Relaxed structures from a DFT study of Mo on Al's site in AlN (P63mc)

They can include metastable forms and reference structures, such as a clean host or a free molecule. Learned potentials proposed many of the starting structures, and made any amorphous part.

A periodic cell (Al149MoN150, charge +1, net moment 2 μB), relaxed in HSE06:
300
Lattice="15.5237 0 0 -7.7618 13.4439 0 0 0 14.9044" pbc="T T T"
Al 0.009 1.798 0
Al 3.104 1.795 -0.001
Al 6.199 1.798 0
Al 9.273 1.845 0.016
Al 12.459 1.845 0.016
Al -1.545 4.493 0.001
Al 1.554 4.481 -0.001
Al 4.655 4.481 -0.001
Al 7.754 4.493 0.001
Al 10.866 4.493 0
Al -0.007 7.158 0.001
Al 3.104 7.159 0
Al 6.215 7.158 0.001
Al 1.527 9.798 0.016
Al 4.682 9.798 0.016
Al -1.563 9.853 0
Al 7.771 9.853 0
Al -6.196 12.549 0.001
Al -3.119 12.549 0.001
Al -0.067 12.557 0.016
Al 6.275 12.557 0.016
N -0.002 1.792 1.897
N 3.104 1.793 1.896
N 6.21 1.792 1.896
N 9.311 1.796 1.9
N 12.421 1.796 1.9
N -1.552 4.482 1.898
N 1.552 4.482 1.896
N 4.656 4.482 1.896
N 7.761 4.482 1.898
N 10.866 4.481 1.897
N -3.105 7.17 1.896
N -0.001 7.17 1.898
N 3.104 7.172 1.897
N 6.209 7.17 1.898
N 9.313 7.17 1.896
N -4.658 9.86 1.896
N -1.553 9.859 1.897
N 1.55 9.855 1.9
N 4.658 9.855 1.9
N 7.761 9.859 1.897
N -6.209 12.548 1.898
N -3.106 12.548 1.898
N -0.005 12.549 1.9
N 3.104 12.548 1.881
N 6.213 12.549 1.9
Al 1.554 0.897 2.485
Al 4.655 0.897 2.485
Al 7.756 0.899 2.494
Al 10.866 0.913 2.49
Al 13.975 0.899 2.494
Al 0.001 3.587 2.485
Al 3.104 3.585 2.484
Al 6.207 3.587 2.485
Al 9.312 3.594 2.492
Al 12.419 3.594 2.492
Al -1.554 6.275 2.487
Al 1.551 6.272 2.485
Al 4.657 6.272 2.485
Al 7.762 6.275 2.487
Al 10.866 6.277 2.484
Al -3.108 8.962 2.484
Al -0.008 8.957 2.492
Al 3.104 8.957 2.494
Al 6.216 8.957 2.492
Al 9.316 8.962 2.484
Al -1.561 11.648 2.492
Al 1.538 11.644 2.49
Al 4.671 11.644 2.49
Al 7.77 11.648 2.492
Al -4.658 11.65 2.487
N 1.551 0.897 4.381
N 4.657 0.897 4.381
N 7.763 0.896 4.387
N 10.866 0.893 4.381
N 13.969 0.896 4.387
N -0.001 3.585 4.381
N 3.104 3.585 4.38
N 6.209 3.585 4.381
N 9.314 3.584 4.386
N 12.418 3.584 4.386
N -1.553 6.274 4.382
N 1.552 6.274 4.381
N 4.656 6.274 4.381
N 7.761 6.274 4.382
N 10.866 6.274 4.381
N -3.105 8.963 4.381
N 0 8.964 4.386
N 3.104 8.965 4.387
N 6.208 8.964 4.386
N 9.313 8.963 4.381
N -4.658 11.652 4.382
N -1.552 11.652 4.386
N 1.555 11.653 4.381
N 4.653 11.653 4.381
N 7.76 11.652 4.386
Al 0.002 1.794 4.97
Al 3.104 1.794 4.968
Al 6.206 1.794 4.97
Al 9.314 1.793 4.975
Al 12.418 1.793 4.975
Al -1.551 4.482 4.969
Al 1.552 4.481 4.968
Al 4.656 4.481 4.968
Al 7.759 4.482 4.969
Al 10.866 4.484 4.971
Al -3.106 7.171 4.968
Al 0 7.169 4.969
Al 3.104 7.168 4.97
Al 6.209 7.169 4.969
Al 9.314 7.171 4.968
Al -4.658 9.859 4.968
Al -1.555 9.858 4.971
Al 1.551 9.859 4.975
Al 4.657 9.859 4.975
Al 7.763 9.858 4.971
Al -6.209 12.549 4.969
Al -3.107 12.549 4.969
Al -0.001 12.548 4.975
Al 3.104 12.548 4.979
Al 6.209 12.548 4.975
N 0 1.793 6.865
N 3.104 1.793 6.865
N 6.209 1.793 6.865
N 9.317 1.791 6.874
N 12.415 1.791 6.874
N -1.552 4.481 6.865
N 1.552 4.481 6.865
N 4.656 4.481 6.865
N 7.761 4.481 6.865
N 10.866 4.483 6.866
N -3.106 7.17 6.865
N 0 7.17 6.865
N 3.104 7.17 6.865
N 6.208 7.17 6.865
N 9.314 7.17 6.865
N -4.658 9.859 6.865
N -1.554 9.859 6.866
N 1.552 9.863 6.874
N 4.656 9.863 6.874
N 7.762 9.859 6.866
N -6.21 12.549 6.865
N -3.105 12.549 6.865
N 0.003 12.546 6.874
N 3.104 12.548 6.878
N 6.206 12.546 6.874
Al 12.419 3.589 7.45
Al -1.554 6.274 7.45
Al 7.762 6.275 7.45
Al -0.004 8.961 7.45
Al 6.212 8.961 7.45
Al -4.658 11.651 7.45
Al 7.765 11.65 7.45
Al 1.553 0.897 7.451
Al 4.655 0.897 7.451
Al 7.758 0.898 7.451
Al 10.866 0.895 7.465
Al 13.974 0.898 7.45
Al 0.001 3.586 7.451
Al 3.104 3.585 7.45
Al 6.208 3.586 7.451
Al 9.313 3.589 7.45
Al 1.552 6.273 7.451
Al 4.657 6.273 7.451
Al 10.866 6.276 7.451
Al -3.107 8.962 7.451
Al 3.104 8.959 7.45
Al 9.315 8.962 7.451
Al -1.556 11.65 7.45
Al 1.553 11.652 7.465
Al 4.656 11.652 7.465
N 1.552 0.897 9.348
N 4.656 0.897 9.349
N 7.758 0.899 9.348
N 13.974 0.899 9.348
N 0 3.586 9.349
N 3.104 3.585 9.348
N 6.208 3.586 9.348
N 9.313 3.589 9.347
N 12.418 3.589 9.347
N -1.554 6.275 9.347
N 1.552 6.273 9.349
N 4.657 6.273 9.348
N 7.762 6.275 9.347
N 10.866 6.275 9.348
N -3.106 8.962 9.348
N -0.004 8.961 9.347
N 3.104 8.959 9.348
N 6.212 8.961 9.347
N 9.314 8.962 9.348
N -4.658 11.651 9.347
N -1.556 11.65 9.347
N 7.764 11.65 9.347
N 10.866 0.892 9.377
N 1.556 11.654 9.377
N 4.652 11.654 9.377
Al 0.004 1.796 9.933
Al 3.104 1.794 9.933
Al 6.204 1.796 9.933
Al 9.303 1.802 9.926
Al 12.429 1.802 9.926
Al -1.55 4.484 9.931
Al 1.553 4.481 9.933
Al 4.656 4.481 9.933
Al 7.759 4.484 9.931
Al 10.866 4.485 9.932
Al -3.106 7.171 9.933
Al -0.002 7.167 9.931
Al 3.104 7.164 9.933
Al 6.21 7.167 9.931
Al 9.314 7.171 9.933
Al 1.549 9.845 9.926
Al 4.659 9.845 9.926
Al -4.658 9.859 9.933
Al -1.556 9.857 9.932
Al 7.764 9.857 9.932
Al -6.206 12.549 9.931
Al -3.109 12.549 9.931
Al -0.014 12.553 9.926
Al 6.222 12.553 9.926
Al 3.104 12.548 9.958
N 0.002 1.794 11.834
N 3.104 1.794 11.832
N 6.206 1.794 11.834
N 9.3 1.804 11.825
N 12.431 1.804 11.825
N -1.549 4.484 11.829
N 1.553 4.481 11.832
N 4.655 4.481 11.832
N 7.757 4.484 11.829
N 10.866 4.483 11.832
N -3.105 7.17 11.831
N -0.001 7.166 11.829
N 3.104 7.167 11.834
N 6.209 7.166 11.829
N 9.313 7.17 11.831
N 1.549 9.842 11.825
N 4.659 9.842 11.825
N -4.658 9.859 11.831
N -1.554 9.859 11.832
N 7.762 9.859 11.832
N -6.206 12.55 11.829
N -3.11 12.55 11.829
N -0.017 12.554 11.825
N 6.225 12.554 11.825
N 3.104 12.548 11.931
Al 1.555 0.897 12.417
Al 4.653 0.897 12.416
Al 7.753 0.901 12.414
Al 13.979 0.901 12.414
Al 10.866 0.953 12.367
Al 0.002 3.588 12.417
Al 3.104 3.585 12.417
Al 6.207 3.588 12.416
Al 9.308 3.6 12.413
Al 12.424 3.6 12.413
Al -1.554 6.275 12.415
Al 1.551 6.271 12.417
Al 4.658 6.271 12.416
Al 7.762 6.275 12.415
Al 10.866 6.278 12.417
Al -3.108 8.961 12.417
Al -0.011 8.95 12.413
Al 3.104 8.953 12.414
Al 6.219 8.95 12.413
Al 9.317 8.961 12.417
Al -1.569 11.649 12.413
Al 1.503 11.623 12.367
Al 4.705 11.623 12.368
Al 7.777 11.649 12.413
Al -4.658 11.651 12.415
N 1.553 0.896 14.317
N 4.656 0.896 14.316
N 7.764 0.895 14.318
N 13.968 0.895 14.318
N 10.866 1.016 14.287
N -0.001 3.586 14.317
N 3.104 3.585 14.316
N 6.209 3.587 14.316
N 9.307 3.607 14.313
N 12.425 3.607 14.313
N -1.555 6.276 14.314
N 1.551 6.274 14.317
N 4.658 6.274 14.317
N 7.764 6.276 14.314
N 10.866 6.278 14.315
N -0.016 8.946 14.313
N 6.224 8.946 14.313
N -3.109 8.961 14.315
N 3.104 8.966 14.318
N 9.317 8.961 14.315
N -4.658 11.649 14.314
N -1.575 11.647 14.313
N 1.448 11.592 14.287
N 4.76 11.592 14.288
N 7.783 11.647 14.313
Mo 3.104 12.548 14.727
Al -3.107 7.171 14.903
Al 9.315 7.171 14.903
Al -4.658 9.858 14.903

A periodic cell (Al149MoN150, net moment 1 μB), relaxed in HSE06:
300
Lattice="15.5237 0 0 -7.7618 13.4439 0 0 0 14.9044" pbc="T T T"
Al -0.001 1.795 -0.001
Al 3.104 1.793 -0.001
Al 6.21 1.793 -0.001
Al 9.314 1.795 -0.001
Al 12.418 1.794 0
Al -1.547 4.477 0
Al 1.553 4.48 -0.001
Al 4.657 4.48 -0.001
Al 7.76 4.48 -0.001
Al 10.861 4.477 0
Al 3.106 7.169 -0.001
Al 6.207 7.169 -0.001
Al 3.106 12.55 0
Al 6.207 12.55 0
N -0.002 1.793 1.896
N 3.105 1.79 1.898
N 6.208 1.79 1.898
N 9.315 1.793 1.896
N 12.418 1.791 1.897
N -1.539 4.455 1.896
N 1.555 4.478 1.898
N 4.657 4.479 1.897
N 7.758 4.478 1.898
N 10.852 4.455 1.896
N -3.105 6.995 1.866
N 0.001 7.168 1.9
N 3.107 7.168 1.899
N 6.206 7.168 1.899
N 9.312 7.168 1.9
N -4.843 9.942 1.851
N -1.367 9.942 1.851
N 1.59 9.861 1.895
N 4.657 9.861 1.896
N 7.723 9.861 1.895
N -3.105 12.535 1.9
N -6.23 12.573 1.895
N 0.019 12.573 1.895
N 3.108 12.551 1.897
N 6.205 12.551 1.897
Mo -3.105 9.033 2.144
Al 1.545 0.908 2.488
Al 4.657 0.896 2.485
Al 7.768 0.908 2.488
Al 10.867 0.898 2.484
Al 13.97 0.898 2.484
Al 0.006 3.576 2.488
Al 3.106 3.583 2.485
Al 6.207 3.583 2.485
Al 9.307 3.576 2.488
Al 12.418 3.583 2.483
Al -1.535 6.234 2.504
Al 10.848 6.234 2.504
Al 1.557 6.268 2.485
Al 4.657 6.269 2.485
Al 7.756 6.268 2.485
Al 0.07 8.954 2.508
Al 3.121 8.96 2.488
Al 6.192 8.96 2.488
Al 9.243 8.954 2.508
Al -4.689 11.695 2.504
Al -1.521 11.695 2.504
Al 1.56 11.654 2.484
Al 4.657 11.653 2.484
Al 7.753 11.654 2.484
N 1.55 0.899 4.386
N 4.657 0.895 4.382
N 7.763 0.899 4.386
N 10.866 0.897 4.382
N 13.971 0.897 4.382
N 0.001 3.584 4.386
N 3.105 3.584 4.382
N 6.208 3.584 4.382
N 9.312 3.584 4.386
N 12.418 3.586 4.383
N -1.544 6.268 4.391
N 1.554 6.273 4.383
N 4.657 6.272 4.383
N 7.759 6.273 4.383
N 10.857 6.268 4.391
N -3.105 8.97 4.36
N 0.012 8.961 4.392
N 3.108 8.962 4.386
N 6.205 8.962 4.386
N 9.301 8.961 4.392
N -4.665 11.662 4.388
N -1.546 11.662 4.388
N 1.554 11.652 4.383
N 4.657 11.651 4.382
N 7.759 11.652 4.383
Al -3.105 7.188 4.935
Al -4.645 9.855 4.946
Al -1.566 9.855 4.946
Al -0.002 1.793 4.972
Al 3.104 1.792 4.969
Al 6.209 1.792 4.969
Al 9.315 1.793 4.972
Al 12.418 1.794 4.968
Al -1.553 4.479 4.975
Al 1.553 4.48 4.97
Al 4.657 4.48 4.969
Al 7.76 4.48 4.97
Al 10.866 4.479 4.975
Al 0.002 7.169 4.976
Al 3.105 7.169 4.97
Al 6.208 7.169 4.97
Al 9.312 7.169 4.976
Al 1.557 9.861 4.978
Al 4.657 9.86 4.973
Al 7.756 9.861 4.978
Al -3.105 12.546 4.973
Al 3.106 12.549 4.968
Al 6.207 12.549 4.968
Al -6.216 12.551 4.976
Al 0.005 12.551 4.976
N -0.001 1.793 6.869
N 3.104 1.792 6.867
N 6.209 1.792 6.867
N 9.314 1.793 6.869
N 12.418 1.793 6.866
N -1.553 4.481 6.871
N 1.553 4.481 6.867
N 4.657 4.481 6.866
N 7.76 4.481 6.867
N 10.866 4.481 6.871
N -3.105 7.172 6.854
N 0.001 7.17 6.873
N 3.105 7.17 6.867
N 6.208 7.17 6.867
N 9.312 7.17 6.873
N -4.659 9.859 6.858
N -1.552 9.859 6.858
N 1.554 9.861 6.873
N 4.657 9.86 6.869
N 7.759 9.861 6.873
N -6.212 12.549 6.872
N -3.105 12.547 6.87
N 0.001 12.549 6.872
N 3.105 12.549 6.866
N 6.208 12.549 6.866
Al -1.558 6.277 7.448
Al 10.871 6.277 7.448
Al -3.105 8.963 7.44
Al 1.552 0.898 7.453
Al 4.657 0.896 7.452
Al 7.761 0.898 7.453
Al 10.867 0.897 7.453
Al 13.97 0.897 7.453
Al 0 3.586 7.453
Al 3.105 3.585 7.453
Al 6.209 3.585 7.453
Al 9.313 3.586 7.453
Al 12.418 3.585 7.453
Al 1.553 6.273 7.453
Al 4.657 6.273 7.453
Al 7.76 6.273 7.453
Al -0.004 8.966 7.45
Al 3.105 8.962 7.454
Al 6.208 8.962 7.454
Al 9.317 8.966 7.45
Al -4.659 11.647 7.45
Al -1.552 11.647 7.45
Al 1.554 11.653 7.454
Al 4.657 11.653 7.453
Al 7.759 11.653 7.454
N 4.657 0.898 9.348
N 12.418 3.584 9.35
N 1.553 6.273 9.349
N 7.76 6.273 9.349
N -3.105 8.964 9.348
N 1.554 11.653 9.35
N 7.759 11.653 9.35
N 1.552 0.898 9.35
N 7.761 0.898 9.35
N 10.867 0.897 9.35
N 13.97 0.897 9.35
N 0 3.586 9.35
N 3.105 3.585 9.35
N 6.208 3.585 9.35
N 9.313 3.586 9.35
N -1.557 6.276 9.351
N 4.657 6.273 9.35
N 10.87 6.276 9.351
N -0.003 8.965 9.353
N 3.105 8.962 9.35
N 6.208 8.962 9.35
N 9.316 8.965 9.353
N -4.659 11.648 9.353
N -1.552 11.648 9.353
N 4.657 11.652 9.35
Al -0.001 1.794 9.935
Al 3.105 1.793 9.936
Al 6.209 1.793 9.936
Al 9.314 1.794 9.935
Al 12.418 1.793 9.937
Al -1.554 4.482 9.932
Al 1.553 4.481 9.936
Al 4.657 4.481 9.936
Al 7.761 4.481 9.936
Al 10.867 4.482 9.932
Al -3.105 7.176 9.942
Al 0 7.169 9.929
Al 3.105 7.169 9.936
Al 6.208 7.169 9.936
Al 9.313 7.169 9.929
Al -4.653 9.856 9.942
Al -1.557 9.856 9.942
Al 1.553 9.86 9.931
Al 4.657 9.86 9.935
Al 7.76 9.86 9.931
Al -6.212 12.549 9.932
Al -3.105 12.549 9.929
Al 0.001 12.549 9.932
Al 3.105 12.549 9.937
Al 6.208 12.549 9.937
N -0.002 1.793 11.832
N 3.104 1.793 11.833
N 6.209 1.793 11.833
N 9.315 1.793 11.832
N 12.418 1.794 11.834
N -1.553 4.48 11.829
N 1.553 4.481 11.833
N 4.657 4.481 11.834
N 7.76 4.481 11.833
N 10.866 4.48 11.829
N 0.003 7.168 11.825
N 3.105 7.17 11.833
N 6.208 7.17 11.833
N 9.31 7.168 11.825
N 1.556 9.862 11.827
N 4.657 9.861 11.831
N 7.757 9.862 11.827
N -6.214 12.55 11.828
N 0.003 12.55 11.828
N 3.105 12.549 11.834
N 6.208 12.549 11.834
N -3.105 12.552 11.825
N -3.105 7.18 11.852
N -4.652 9.856 11.854
N -1.559 9.855 11.854
Al 1.55 0.899 12.417
Al 4.657 0.898 12.42
Al 7.763 0.899 12.417
Al 10.866 0.898 12.42
Al 13.97 0.898 12.42
Al 0 3.585 12.417
Al 3.104 3.585 12.42
Al 6.209 3.585 12.42
Al 9.313 3.585 12.417
Al 12.418 3.587 12.419
Al -1.546 6.271 12.413
Al 1.554 6.273 12.419
Al 4.657 6.273 12.42
Al 7.759 6.273 12.419
Al 10.859 6.271 12.413
Al 0.011 8.957 12.407
Al 3.106 8.962 12.416
Al 6.207 8.962 12.416
Al 9.302 8.957 12.407
Al -4.659 11.663 12.408
Al -1.552 11.663 12.408
Al 1.553 11.652 12.418
Al 4.657 11.652 12.419
Al 7.76 11.652 12.418
Al -3.105 8.963 12.458
N 1.55 0.902 14.313
N 4.657 0.896 14.32
N 7.763 0.902 14.313
N 10.866 0.898 14.317
N 13.97 0.898 14.317
N 0.003 3.584 14.314
N 3.105 3.584 14.318
N 6.208 3.584 14.318
N 9.31 3.584 14.314
N 12.418 3.588 14.318
N -1.538 6.266 14.303
N 1.555 6.272 14.318
N 4.657 6.272 14.318
N 7.758 6.272 14.318
N 10.851 6.266 14.303
N 0.021 8.956 14.297
N 3.11 8.96 14.313
N 6.203 8.96 14.313
N 9.292 8.956 14.297
N -4.663 11.673 14.3
N -1.548 11.673 14.3
N 1.553 11.652 14.317
N 4.657 11.652 14.317
N 7.76 11.652 14.317
N -3.105 8.965 14.422
Al -3.105 7.113 14.899
Al 0.002 7.169 14.902
Al 9.311 7.169 14.902
Al -4.715 9.894 14.87
Al -1.496 9.894 14.87
Al 1.565 9.858 14.902
Al 4.657 9.859 14.902
Al 7.748 9.858 14.902
Al -3.105 12.546 14.902
Al -6.217 12.559 14.903
Al 0.007 12.559 14.903

A periodic cell (Al149MoN150, charge -1, net moment 4 μB), relaxed in HSE06:
300
Lattice="15.5237 0 0 -7.7618 13.4439 0 0 0 14.9044" pbc="T T T"
Al 3.102 1.795 0.001
Al 6.201 1.795 -0.001
Al 9.285 1.823 0.004
Al 12.425 1.796 0.005
Al -1.546 4.488 0.004
Al 1.553 4.479 0.001
Al 4.652 4.479 0.001
Al 7.748 4.493 0.005
Al -3.104 7.17 -0.001
Al -0.004 7.159 0.004
Al 6.213 7.154 0.005
Al 9.312 7.17 -0.001
Al 1.545 9.845 -0.001
Al 4.668 9.819 0.004
Al -4.658 9.861 -0.001
Al -0.017 12.549 -0.001
Al -6.201 12.551 0.004
Al -3.117 12.551 0.004
Al 6.215 12.553 0.005
N 0 1.793 1.899
N 3.103 1.795 1.9
N 6.206 1.794 1.9
N 9.306 1.805 1.908
N 12.424 1.806 1.911
N -1.548 4.486 1.904
N 1.553 4.48 1.9
N 4.654 4.48 1.9
N 7.755 4.486 1.905
N 10.865 4.484 1.9
N -3.104 7.171 1.899
N -0.001 7.165 1.904
N 3.104 7.168 1.9
N 6.209 7.163 1.905
N 9.313 7.17 1.899
N 4.663 9.847 1.908
N -4.657 9.86 1.899
N -1.554 9.859 1.899
N 1.548 9.85 1.905
N 7.763 9.857 1.9
N -0.01 12.549 1.905
N 6.223 12.546 1.911
N -6.204 12.55 1.904
N -3.11 12.551 1.904
N 3.107 12.55 2.048
Al 1.551 0.897 2.484
Al 4.656 0.897 2.484
Al 7.764 0.895 2.485
Al 10.867 0.907 2.492
Al 13.966 0.894 2.485
Al -0.001 3.584 2.484
Al 3.103 3.585 2.485
Al 6.207 3.585 2.485
Al 9.311 3.59 2.485
Al 12.42 3.591 2.484
Al -1.553 6.275 2.486
Al 1.552 6.273 2.484
Al 4.655 6.273 2.485
Al 7.762 6.274 2.488
Al 10.866 6.275 2.48
Al -3.104 8.964 2.48
Al -0.001 8.961 2.482
Al 3.104 8.967 2.485
Al 6.212 8.959 2.485
Al 9.314 8.963 2.48
Al 1.546 11.649 2.487
Al 4.666 11.647 2.492
Al -4.657 11.652 2.486
Al -1.555 11.652 2.482
Al 7.766 11.651 2.484
N 1.553 0.897 4.383
N 4.655 0.897 4.383
N 7.76 0.898 4.388
N 10.866 0.914 4.401
N 13.972 0.897 4.388
N 0 3.586 4.383
N 3.104 3.585 4.383
N 6.207 3.586 4.383
N 9.312 3.592 4.386
N 12.42 3.592 4.386
N -1.554 6.276 4.385
N 1.552 6.273 4.383
N 4.656 6.272 4.383
N 7.763 6.275 4.385
N 10.866 6.277 4.381
N -3.106 8.963 4.381
N -0.003 8.96 4.384
N 3.104 8.961 4.388
N 6.213 8.958 4.386
N 9.316 8.962 4.381
N 1.539 11.645 4.396
N 4.672 11.643 4.401
N 7.768 11.65 4.386
N -4.657 11.65 4.385
N -1.557 11.651 4.384
Al 3.105 12.549 4.943
Al 0 1.793 4.966
Al 3.104 1.793 4.968
Al 6.208 1.793 4.965
Al 9.313 1.797 4.971
Al 12.418 1.798 4.97
Al -1.552 4.484 4.967
Al 1.552 4.481 4.968
Al 4.656 4.481 4.968
Al 7.76 4.483 4.967
Al 10.866 4.485 4.966
Al -3.106 7.172 4.967
Al -0.001 7.17 4.966
Al 3.104 7.17 4.965
Al 6.209 7.169 4.967
Al 9.315 7.171 4.968
Al -4.657 9.858 4.967
Al -1.554 9.859 4.965
Al 1.549 9.859 4.969
Al 4.66 9.857 4.971
Al 7.764 9.858 4.966
Al -6.208 12.548 4.967
Al -3.106 12.548 4.966
Al -0.002 12.546 4.969
Al 6.213 12.546 4.97
N 0.003 1.795 6.862
N 3.104 1.794 6.865
N 6.205 1.795 6.862
N 9.312 1.796 6.87
N 12.42 1.796 6.87
N -1.551 4.484 6.864
N 1.552 4.481 6.865
N 4.655 4.481 6.865
N 7.759 4.483 6.864
N 10.866 4.486 6.863
N -3.106 7.171 6.866
N -0.001 7.169 6.864
N 3.104 7.166 6.862
N 6.209 7.168 6.864
N 9.315 7.171 6.866
N -4.657 9.858 6.866
N -1.555 9.858 6.862
N 1.55 9.858 6.869
N 4.658 9.857 6.87
N 7.765 9.857 6.863
N -6.208 12.549 6.864
N -3.106 12.549 6.864
N -0.002 12.548 6.869
N 3.105 12.548 6.856
N 6.212 12.548 6.87
Al 7.758 0.898 7.444
Al 10.866 0.892 7.449
Al 13.974 0.898 7.445
Al 9.314 3.59 7.448
Al 12.418 3.589 7.448
Al -0.003 8.962 7.448
Al 3.104 8.959 7.444
Al 6.212 8.961 7.448
Al 7.764 11.65 7.448
Al -1.555 11.65 7.448
Al 1.557 11.655 7.45
Al 4.652 11.654 7.449
Al 1.552 0.896 7.45
Al 4.656 0.897 7.45
Al -0.001 3.586 7.45
Al 3.104 3.585 7.451
Al 6.208 3.586 7.45
Al -1.553 6.275 7.451
Al 1.551 6.274 7.45
Al 4.656 6.273 7.45
Al 7.762 6.274 7.451
Al 10.866 6.275 7.454
Al -3.105 8.963 7.454
Al 9.314 8.963 7.454
Al -4.657 11.652 7.451
N 1.553 0.896 9.346
N 4.655 0.896 9.346
N 7.754 0.9 9.334
N 13.977 0.9 9.336
N -0.001 3.587 9.346
N 3.103 3.585 9.348
N 6.208 3.587 9.346
N 9.314 3.593 9.34
N 12.418 3.592 9.341
N -1.554 6.275 9.348
N 1.55 6.273 9.346
N 4.657 6.273 9.346
N 7.762 6.275 9.347
N -0.005 8.961 9.342
N 3.103 8.955 9.334
N 6.216 8.959 9.34
N -1.557 11.649 9.342
N 7.767 11.648 9.341
N -4.657 11.651 9.348
N 10.865 0.892 9.355
N 10.866 6.275 9.352
N -3.105 8.963 9.351
N 9.315 8.963 9.352
N 1.558 11.656 9.356
N 4.652 11.654 9.355
Al 0.001 1.794 9.933
Al 3.103 1.792 9.936
Al 6.206 1.794 9.934
Al 9.304 1.799 9.918
Al 12.425 1.798 9.921
Al -1.554 4.483 9.936
Al 1.551 4.482 9.936
Al 4.656 4.482 9.936
Al 7.761 4.483 9.935
Al 10.866 4.481 9.94
Al -3.105 7.171 9.939
Al -0.001 7.171 9.936
Al 3.104 7.168 9.934
Al 6.209 7.17 9.935
Al 9.313 7.17 9.939
Al 4.657 9.848 9.918
Al -4.657 9.86 9.939
Al -1.551 9.86 9.939
Al 1.553 9.852 9.923
Al 7.761 9.86 9.94
Al -6.21 12.547 9.936
Al -3.105 12.547 9.936
Al -0.006 12.553 9.923
Al 6.217 12.552 9.921
Al 3.106 12.549 9.968
N 0.006 1.797 11.827
N 3.103 1.794 11.832
N 6.2 1.797 11.829
N 9.289 1.809 11.799
N 12.436 1.806 11.804
N -1.55 4.485 11.83
N 1.552 4.48 11.832
N 4.654 4.48 11.832
N 7.755 4.485 11.829
N 10.865 4.48 11.837
N -3.105 7.171 11.836
N -0.001 7.167 11.83
N 3.103 7.161 11.829
N 6.209 7.164 11.829
N 9.313 7.17 11.836
N 1.553 9.839 11.805
N 4.658 9.83 11.799
N -4.657 9.859 11.836
N -1.55 9.861 11.837
N 7.759 9.86 11.837
N -6.206 12.549 11.83
N -3.109 12.55 11.83
N -0.018 12.559 11.805
N 6.229 12.557 11.803
N 3.11 12.551 11.908
Al 1.551 0.896 12.42
Al 4.654 0.897 12.42
Al 7.758 0.899 12.413
Al 13.972 0.898 12.412
Al 10.859 0.959 12.394
Al -0.001 3.585 12.42
Al 3.103 3.585 12.419
Al 6.207 3.586 12.42
Al 9.305 3.588 12.428
Al 12.424 3.586 12.431
Al -1.552 6.274 12.423
Al 1.551 6.273 12.42
Al 4.656 6.272 12.42
Al 7.759 6.273 12.422
Al 10.866 6.272 12.425
Al -3.103 8.964 12.425
Al 0.003 8.96 12.429
Al 3.104 8.959 12.413
Al 6.207 8.955 12.428
Al 9.312 8.964 12.425
Al 1.509 11.627 12.41
Al 4.707 11.615 12.394
Al -4.658 11.653 12.423
Al -1.554 11.657 12.429
Al 7.764 11.656 12.431
N 10.841 1.173 14.229
N 1.346 11.533 14.24
N 4.883 11.492 14.229
N 1.557 0.9 14.319
N 4.648 0.9 14.319
N 7.741 0.907 14.309
N 13.99 0.908 14.303
N 0.005 3.589 14.319
N 3.103 3.585 14.318
N 6.2 3.589 14.319
N 9.283 3.626 14.321
N 12.442 3.613 14.324
N -1.553 6.273 14.319
N 1.551 6.265 14.319
N 4.655 6.265 14.319
N 7.761 6.274 14.319
N 10.866 6.276 14.321
N -0.015 8.927 14.322
N 3.103 8.94 14.309
N 6.229 8.916 14.321
N -3.107 8.962 14.321
N 9.315 8.962 14.321
N -4.659 11.653 14.319
N -1.592 11.658 14.322
N 7.797 11.659 14.324
Mo 3.17 12.586 14.836
Al 0.003 1.795 14.901
Al 10.866 4.474 14.899
Al 3.102 7.163 14.903
Al -1.547 9.863 14.899
Al 7.754 9.863 14.899
